Relaxed structures from a DFT study of Al on W's site in a stack of monoclinic HfO2(010) between W(110) electrodes with 5.6 more O per nm²

They can include metastable forms and reference structures, such as a clean host or a free molecule. Learned potentials proposed many of the starting structures, and made any amorphous part.

A periodic cell (AlHf56O124W74), relaxed in r2SCAN:
255
Lattice="10.59 0 0 -1.6816 10.0883 0 -0.566 0.2273 30.3975" pbc="T T T"
W 5.678 6.886 0.007
W 10.467 0.09 0.136
W 2.519 0.905 0.052
W 2.678 3.527 0.073
W 0.268 5.512 0.095
W 3.069 8.846 0.077
W 6.402 0.48 2.152
W 9.109 1.152 2.228
W 3.967 2.494 2.239
W 6.663 3.164 2.169
W 9.363 3.83 2.217
W 4.194 5.186 2.207
W 6.896 5.857 2.17
W -0.998 6.539 2.219
W 4.456 7.887 2.159
W 7.161 8.545 2.187
W 2.001 9.88 2.211
W 1.227 1.831 2.271
W 1.463 4.506 2.252
W 1.704 7.186 2.253
W -0.714 9.22 2.259
W 5.175 1.486 4.41
W 7.871 2.147 4.445
W 5.437 4.174 4.416
W 2.968 6.188 4.424
W 5.684 6.862 4.43
W 8.39 7.526 4.447
W 3.227 8.889 4.433
W 5.934 9.549 4.438
W 10.319 0.132 4.469
W 2.438 0.804 4.462
W -0.016 2.836 4.457
W 2.719 3.495 4.453
W 8.137 4.842 4.463
W 0.249 5.514 4.493
W 0.509 8.209 4.473
W 3.925 2.474 6.637
W 4.199 5.161 6.638
W 6.381 0.452 6.718
W 9.12 1.149 6.709
W 1.212 1.817 6.652
W 6.638 3.153 6.684
W 9.363 3.839 6.735
W 1.464 4.494 6.682
W 6.92 5.848 6.663
W 1.759 7.199 6.691
W 4.441 7.851 6.676
W 7.159 8.546 6.704
W -0.739 9.181 6.705
W 2.05 9.904 6.676
W -0.992 6.507 6.766
W 5.351 4.223 8.74
W 2.344 0.756 8.81
W 5.585 6.888 8.793
W 0.626 8.244 8.775
W 5.874 9.584 8.809
W 10.376 0.158 8.903
Al 5.11 1.549 8.915
W 7.809 2.15 8.856
W 2.691 3.39 8.884
W 2.924 6.077 8.863
W -0.003 2.853 8.969
W 8.053 4.81 8.987
W 0.395 5.488 8.961
W 8.229 7.488 9.016
W 3.199 8.815 9.017
O -0.474 7.151 10.125
O 4.94 8.316 10.209
O -0.76 4.487 10.312
O 4.688 5.744 10.484
O 8.176 8.961 10.498
O 7.818 0.745 10.56
O 5.126 0.75 10.609
O 7.806 3.371 10.623
O -0.249 1.508 10.666
O 1.817 5.855 10.676
O 7.679 6.224 10.717
O 2.441 0.671 10.831
O 2.045 8.469 10.751
O 3.113 3.323 10.909
Hf 6.552 2.044 11.558
Hf 1.458 2.218 11.633
Hf 5.957 7.128 11.689
Hf 0.711 7.232 11.812
Hf 9.34 0.103 12.021
Hf 3.199 4.981 12.048
Hf 8.425 4.8 12.052
Hf 2.244 10.09 12.106
O 6.036 8.913 12.649
O 6.66 3.86 12.7
O 1.447 3.95 12.741
O 0.647 8.913 12.875
O -0.7 6.233 12.984
O 4.628 6.324 13.046
O 0.132 1.289 13.15
O 5.375 1.277 13.141
O 8.006 1.344 13.135
O 7.237 6.265 13.221
O 1.978 6.351 13.239
O 2.737 1.347 13.262
O 9.373 3.819 13.538
O 3.312 8.879 13.458
O 8.544 8.927 13.482
O 4.052 3.901 13.579
Hf 0.507 4.91 14.242
Hf 5.806 4.91 14.239
Hf 4.983 9.954 14.162
Hf -0.359 10.005 14.264
Hf 8.508 7.221 14.639
Hf 9.342 2.131 14.682
Hf 4.054 2.165 14.699
Hf 3.241 7.226 14.683
O 0.497 3.183 15.332
O 5.808 3.192 15.332
O -0.357 8.237 15.326
O 4.999 8.241 15.283
O 7.93 0.747 15.664
O 2.63 0.76 15.735
O -0.875 5.803 15.736
O 1.78 5.802 15.711
O 7.077 5.798 15.714
O -0.022 0.749 15.797
O 5.292 0.739 15.764
O 4.434 5.817 15.761
O 7.61 8.24 16.139
O 2.314 8.255 16.137
O 3.151 3.203 16.181
O 8.45 3.189 16.159
Hf 1.41 2.147 16.849
Hf 6.712 2.128 16.821
Hf 0.562 7.188 16.819
Hf 5.872 7.183 16.821
Hf 8.441 4.936 17.25
Hf 3.149 4.946 17.263
Hf 2.317 9.988 17.259
Hf 7.606 9.967 17.268
O 1.408 3.893 17.913
O 6.703 3.88 17.906
O 0.572 8.93 17.909
O 5.858 8.93 17.899
O 0.127 1.269 18.305
O 5.424 1.278 18.288
O -0.722 6.317 18.273
O 4.581 6.323 18.282
O 2.775 1.282 18.371
O 8.07 1.271 18.364
O 1.931 6.337 18.358
O 7.225 6.325 18.367
O 9.34 3.881 18.747
O 3.219 8.933 18.75
O 4.054 3.89 18.753
O 8.501 8.925 18.757
Hf 0.493 4.924 19.413
Hf 5.798 4.924 19.415
Hf -0.332 9.97 19.42
Hf 4.961 9.977 19.42
Hf 3.212 7.197 19.846
Hf 4.052 2.148 19.854
Hf 9.347 2.148 19.864
Hf 8.504 7.19 19.861
O 0.494 3.184 20.497
O 5.792 3.192 20.513
O -0.339 8.232 20.5
O 4.966 8.242 20.503
O 2.63 0.738 20.873
O 7.925 0.747 20.895
O 1.782 5.804 20.852
O 7.076 5.811 20.88
O -0.022 0.755 20.996
O 5.28 0.757 20.972
O -0.86 5.797 20.953
O 4.437 5.81 20.952
O 3.123 3.189 21.307
O 8.426 3.194 21.329
O 2.307 8.245 21.334
O 7.618 8.244 21.367
Hf 1.405 2.12 22.016
Hf 6.705 2.135 22.024
Hf 0.576 7.176 21.999
Hf 5.874 7.204 22.013
Hf 3.152 4.931 22.408
Hf 8.446 4.937 22.446
Hf 2.33 9.975 22.452
Hf 7.604 9.975 22.486
O 1.415 3.871 23.061
O 6.714 3.873 23.104
O 0.574 8.909 23.125
O 5.863 8.929 23.137
O 0.123 1.237 23.55
O 2.776 1.277 23.485
O 5.427 1.268 23.515
O -0.718 6.338 23.469
O 1.952 6.33 23.48
O 4.596 6.341 23.474
O 8.06 1.269 23.569
O 7.241 6.331 23.552
O 4.079 3.894 23.855
O 9.343 3.859 23.88
O 3.234 8.919 23.936
O 8.482 8.912 24.003
Hf 0.505 4.925 24.537
Hf 5.816 4.956 24.565
Hf -0.346 9.905 24.593
Hf 4.941 9.948 24.652
Hf 3.982 2.186 25.004
Hf 3.257 7.161 25.03
Hf 9.278 2.157 25.079
Hf 8.52 7.173 25.119
O 0.394 3.216 25.64
O 5.634 3.311 25.75
O 4.946 8.238 25.799
O -0.382 8.263 25.837
O 1.855 5.771 25.93
O 2.54 0.78 25.954
O 7.14 5.773 26.047
O 7.823 0.772 26.108
O -0.8 5.776 26.072
O 4.494 5.803 26.132
O 5.178 0.894 26.283
O 2.951 3.224 26.354
O 8.206 3.258 26.377
O 2.269 8.311 26.397
O -0.193 0.862 26.498
O 7.502 8.263 26.581
Hf 0.769 7.01 27.145
Hf 6.568 2.341 27.249
Hf 5.954 6.99 27.214
Hf 1.228 2.339 27.286
Hf 2.032 10.007 27.441
Hf 3.495 4.712 27.697
Hf 8.848 4.772 27.714
Hf 7.362 9.959 27.669
O -0.518 3.163 28.296
O 2.434 6.35 28.405
O 2.305 1.043 28.453
O 1.919 3.787 28.504
O -0.227 5.925 28.493
O 7.493 1.054 28.642
O 4.801 3.046 28.555
O 7.663 6.343 28.649
O 1.014 8.567 28.615
O 7.297 3.71 28.717
O 5.067 5.775 28.692
O 5.772 8.447 28.709
O -1.811 9.028 29.023
O 3.375 10.255 29.029
W -0.522 2.986 30.285
W -0.095 8.476 30.343
W 5.451 9.81 30.292
W 4.614 1.773 30.36
W 7.451 2.352 30.383
W 4.836 4.392 30.36
W 7.598 5.045 30.383
W 2.403 6.428 30.394
W 7.875 7.669 30.362

A periodic cell (AlHf56O124W74), relaxed in r2SCAN:
255
Lattice="10.59 0 0 -1.6816 10.0883 0 -0.566 0.2273 30.3975" pbc="T T T"
W 2.5 0.899 0.049
W 5.661 6.88 0.002
W 10.448 0.082 0.13
W 2.661 3.52 0.069
W 0.245 5.504 0.093
W 3.044 8.836 0.071
W 6.38 0.471 2.145
W 9.087 1.144 2.225
W 3.946 2.484 2.237
W 6.641 3.156 2.166
W 9.34 3.823 2.215
W 1.44 4.495 2.247
W 4.174 5.177 2.202
W 6.873 5.847 2.17
W -1.021 6.53 2.214
W 1.681 7.178 2.249
W 4.436 7.879 2.154
W 7.139 8.537 2.187
W 1.978 9.873 2.206
W 1.204 1.822 2.268
W -0.737 9.209 2.257
W 5.152 1.476 4.404
W 7.847 2.142 4.438
W 2.692 3.485 4.445
W 5.413 4.162 4.419
W 2.945 6.176 4.415
W 5.658 6.851 4.424
W 3.206 8.876 4.421
W 5.911 9.542 4.436
W 10.294 0.125 4.468
W 2.412 0.797 4.459
W -0.044 2.824 4.455
W 8.113 4.835 4.457
W 0.22 5.504 4.489
W 8.363 7.52 4.454
W 0.484 8.199 4.464
W 4.17 5.151 6.623
W 2.02 9.883 6.646
W 6.368 0.444 6.703
W 9.085 1.144 6.716
W 1.185 1.799 6.654
W 3.9 2.464 6.65
W 6.623 3.15 6.685
W 9.337 3.832 6.741
W 1.43 4.475 6.665
W 6.892 5.838 6.667
W 1.736 7.182 6.678
W 4.422 7.84 6.659
W 7.118 8.532 6.702
W -0.772 9.179 6.717
W -1.013 6.504 6.761
W 5.354 4.202 8.737
W 2.357 0.733 8.822
Al 4.975 1.335 8.83
W 2.904 6.04 8.847
W 5.54 6.857 8.796
W 0.601 8.231 8.767
W 10.307 0.15 8.883
W 7.802 2.153 8.916
W 2.623 3.393 8.868
W 5.827 9.604 8.85
W -0.038 2.83 8.967
W 8.058 4.831 8.985
W 0.382 5.485 8.952
W 8.196 7.491 9.012
W 3.183 8.803 8.97
O 5.662 2.485 10.03
O -0.481 7.152 10.133
O 4.927 8.308 10.223
O -0.718 4.5 10.338
O 8.107 8.938 10.516
O 7.721 0.764 10.625
O 7.843 3.451 10.627
O 4.704 5.736 10.551
O -0.271 1.495 10.681
O 1.825 5.838 10.679
O 7.696 6.24 10.726
O 2.044 8.441 10.746
O 2.427 0.664 10.86
O 3.081 3.328 10.869
Hf 1.446 2.231 11.621
Hf 5.974 7.143 11.666
Hf 6.7 2.185 11.757
Hf 0.737 7.212 11.793
Hf 3.238 4.979 12.03
Hf 7.672 10.175 12.033
Hf 8.51 4.879 12.065
Hf 2.217 10.029 12.055
O 6.047 8.925 12.673
O 1.503 3.93 12.778
O 6.809 3.907 12.813
O 0.695 8.897 12.885
O 5.367 1.225 12.966
O -0.665 6.242 13
O 4.656 6.338 13.075
O 0.156 1.288 13.159
O 8.052 1.339 13.205
O 2.008 6.34 13.231
O 7.268 6.312 13.232
O 2.763 1.323 13.261
O 9.441 3.809 13.521
O 4.139 3.879 13.517
O 3.315 8.879 13.462
O 8.583 8.931 13.477
Hf 0.543 4.905 14.247
Hf 4.991 9.927 14.168
Hf 5.829 4.963 14.268
Hf -0.33 10.017 14.263
Hf 9.381 2.141 14.705
Hf 4.058 2.18 14.682
Hf 3.253 7.22 14.678
Hf 8.53 7.24 14.656
O 5.821 3.195 15.315
O -0.332 8.249 15.33
O 5.013 8.242 15.291
O 0.516 3.195 15.361
O 7.942 0.745 15.687
O 2.644 0.77 15.741
O 5.296 0.75 15.706
O -0.856 5.811 15.739
O 1.803 5.809 15.714
O 7.097 5.813 15.731
O 0.002 0.752 15.803
O 4.453 5.817 15.768
O 3.161 3.218 16.148
O 2.333 8.259 16.136
O 7.622 8.254 16.144
O 8.46 3.204 16.153
Hf 6.725 2.138 16.809
Hf 0.58 7.193 16.823
Hf 5.889 7.193 16.842
Hf 1.43 2.145 16.862
Hf 2.331 9.99 17.248
Hf 8.46 4.943 17.257
Hf 3.164 4.951 17.269
Hf 7.617 9.981 17.275
O 1.437 3.892 17.925
O 6.719 3.886 17.902
O 0.591 8.937 17.909
O 5.873 8.935 17.908
O 0.139 1.274 18.308
O 5.435 1.274 18.258
O -0.706 6.322 18.275
O 4.593 6.325 18.285
O 2.791 1.286 18.369
O 8.079 1.28 18.37
O 1.946 6.339 18.356
O 7.239 6.331 18.37
O 4.074 3.885 18.741
O 9.357 3.882 18.743
O 3.229 8.937 18.745
O 8.513 8.927 18.759
Hf 0.505 4.926 19.417
Hf 5.811 4.924 19.418
Hf -0.322 9.97 19.424
Hf 4.967 9.984 19.422
Hf 4.059 2.15 19.855
Hf 9.354 2.152 19.871
Hf 3.22 7.205 19.85
Hf 8.514 7.195 19.867
O 0.499 3.187 20.5
O 5.8 3.19 20.508
O -0.33 8.235 20.501
O 4.972 8.247 20.503
O 2.636 0.741 20.872
O 7.93 0.749 20.897
O 1.789 5.808 20.851
O 4.443 5.81 20.949
O 7.083 5.813 20.88
O -0.017 0.756 20.995
O 5.283 0.759 20.963
O -0.853 5.798 20.953
O 3.127 3.192 21.299
O 8.428 3.198 21.327
O 2.312 8.248 21.333
O 7.623 8.245 21.367
Hf 1.408 2.119 22.02
Hf 6.709 2.135 22.028
Hf 0.581 7.174 22.005
Hf 5.877 7.204 22.017
Hf 3.156 4.933 22.409
Hf 8.449 4.939 22.449
Hf 2.331 9.977 22.453
Hf 7.605 9.976 22.488
O 1.419 3.871 23.059
O 6.715 3.873 23.102
O 0.576 8.91 23.124
O 5.863 8.929 23.135
O 0.123 1.236 23.547
O 2.776 1.278 23.482
O 5.426 1.266 23.508
O -0.717 6.337 23.468
O 1.952 6.33 23.478
O 4.595 6.34 23.47
O 8.059 1.27 23.568
O 7.241 6.331 23.551
O 4.079 3.891 23.851
O 9.342 3.856 23.877
O 3.23 8.918 23.934
O 8.479 8.91 24.002
Hf 0.502 4.921 24.538
Hf 5.813 4.954 24.566
Hf -0.35 9.902 24.593
Hf 4.937 9.945 24.653
Hf 3.975 2.185 25.006
Hf 3.253 7.16 25.032
Hf 9.272 2.154 25.083
Hf 8.515 7.173 25.123
O 0.389 3.212 25.638
O 5.627 3.307 25.746
O 4.941 8.233 25.792
O -0.387 8.261 25.836
O 1.85 5.767 25.927
O 2.534 0.776 25.95
O 7.136 5.767 26.046
O 7.815 0.769 26.106
O -0.805 5.772 26.069
O 4.488 5.798 26.129
O 5.17 0.889 26.279
O 2.941 3.22 26.351
O 8.196 3.256 26.372
O 2.263 8.307 26.395
O -0.204 0.858 26.497
O 7.495 8.257 26.581
Hf 0.762 7.005 27.146
Hf 5.946 6.984 27.216
Hf 1.214 2.335 27.29
Hf 6.558 2.338 27.25
Hf 2.023 10.003 27.441
Hf 3.482 4.707 27.695
Hf 8.834 4.77 27.712
Hf 7.348 9.955 27.673
O -0.533 3.16 28.291
O 2.294 1.038 28.448
O 2.42 6.345 28.401
O 4.787 3.039 28.548
O 1.902 3.787 28.499
O -0.246 5.929 28.491
O 7.474 1.048 28.64
O 7.644 6.338 28.646
O 1.001 8.564 28.613
O 7.282 3.707 28.711
O 5.053 5.768 28.69
O 5.742 8.445 28.694
O -1.826 9.015 29.022
O 3.36 10.247 29.03
W -0.542 2.977 30.281
W -0.117 8.472 30.341
W 5.438 9.8 30.288
W 4.593 1.765 30.358
W 7.43 2.346 30.384
W 4.816 4.385 30.357
W 7.577 5.037 30.38
W 2.382 6.42 30.392
W 7.85 7.663 30.362
